Relaxed point defects in MgRuO4 (P2/c)

Each is one defect in a periodic cell, named by the atoms that it adds and removes. Nearby atoms may have rearranged, and its site needn't be the most stable one. Unless it was free, the lattice is the bulk crystal's, which may come from another functional.

One interstitial Na atom (Mg16NaO64Ru16, net moment 1 μB), relaxed in r2SCAN with the lattice free:
97
Lattice="9.5126 0.019 -5.1191 -0.0366 -11.0912 -0.0269 0.3984 -5.569 -10.1138" pbc="T T T"
Mg 9.801 -15.682 -14.003
Ru 7.548 -13.029 -13.968
Ru 7.583 -7.43 -13.964
O 8.716 -11.827 -13.296
O 8.724 -6.253 -13.235
O 8.378 -14.547 -13.083
O 8.42 -8.962 -13.11
O 6.506 -13.29 -12.291
O 6.502 -7.717 -12.317
O 6.218 -10.423 -12.174
O 6.187 -15.977 -12.148
Mg 9.698 -11.967 -11.495
Ru 7.326 -14.801 -11.409
Mg 5.263 -12.057 -11.397
Ru 7.35 -9.232 -11.443
Mg 5.109 -6.517 -11.438
Mg 9.742 -6.426 -11.435
O 8.605 -10.325 -10.754
O 3.908 -10.434 -10.706
O 3.994 -4.855 -10.671
O 8.654 -4.758 -10.709
O 3.698 -13.243 -10.56
O 8.403 -13.223 -10.504
O 8.39 -7.691 -10.547
O 3.721 -7.632 -10.471
O 6.32 -9.027 -9.86
O 6.308 -14.552 -9.83
O 1.756 -14.545 -9.772
O 1.738 -8.888 -9.782
O 6.133 -11.888 -9.604
O 1.555 -11.808 -9.648
O 6.062 -6.396 -9.646
O 1.463 -6.233 -9.567
Mg 4.926 -10.24 -8.956
Mg 9.606 -10.129 -8.957
Ru 7.358 -7.44 -8.955
Ru 7.395 -12.974 -8.913
Mg 0.365 -10.175 -8.905
Ru 2.622 -7.402 -8.855
Mg 5.018 -4.722 -8.877
Ru 2.614 -13.047 -8.839
O 8.43 -6.155 -8.437
O 3.844 -11.926 -8.151
O 8.516 -11.773 -8.206
O 3.851 -6.324 -8.103
O 3.62 -8.986 -7.979
O 8.206 -8.934 -8.044
O 8.218 -3.398 -8.014
O 3.683 -3.481 -7.922
O 1.535 -13.238 -7.31
O 6.287 -13.215 -7.256
O 1.58 -7.677 -7.259
O 6.333 -7.674 -7.229
O 1.359 -10.356 -7.115
O 5.952 -10.391 -7.145
O 6.007 -4.866 -7.066
O 1.388 -4.768 -7.051
Na 9.201 -6.433 -6.479
Mg 4.876 -12.042 -6.371
Ru 2.579 -9.247 -6.396
Ru 7.094 -9.245 -6.38
Mg 9.533 -0.847 -6.366
Mg 4.896 -6.522 -6.33
Ru 2.637 -3.7 -6.327
Ru 7.1 -3.644 -6.346
O 3.728 -10.405 -5.661
O 8.355 -10.331 -5.686
O 3.76 -4.878 -5.585
O 8.368 -4.61 -5.597
O 3.489 -7.734 -5.478
O 3.475 -2.148 -5.494
O 8.145 -7.808 -5.353
O 8.188 -2.06 -5.439
O 6.053 -9.011 -4.8
O 6.071 -3.403 -4.771
O 1.505 -8.968 -4.748
O 1.572 -3.387 -4.69
O 1.228 -11.781 -4.602
O 1.299 -6.268 -4.557
O 5.879 -6.362 -4.514
O 5.919 -0.776 -4.544
Ru 2.425 -7.5 -3.874
Mg 4.772 -10.241 -3.847
Mg 4.752 -4.681 -3.787
Mg 0.179 -4.581 -3.787
Ru 2.419 -1.844 -3.843
O 3.644 -0.745 -3.111
O 3.568 -6.325 -2.97
O 3.42 -9.032 -2.932
O 3.473 -3.335 -2.894
O 1.391 -7.72 -2.232
O 1.359 -2.041 -2.238
O 1.223 -4.739 -2.065
O 1.141 -10.346 -2.032
Ru 2.382 -9.267 -1.33
Mg 2.248 -6.199 -1.302
Ru 2.405 -3.478 -1.321
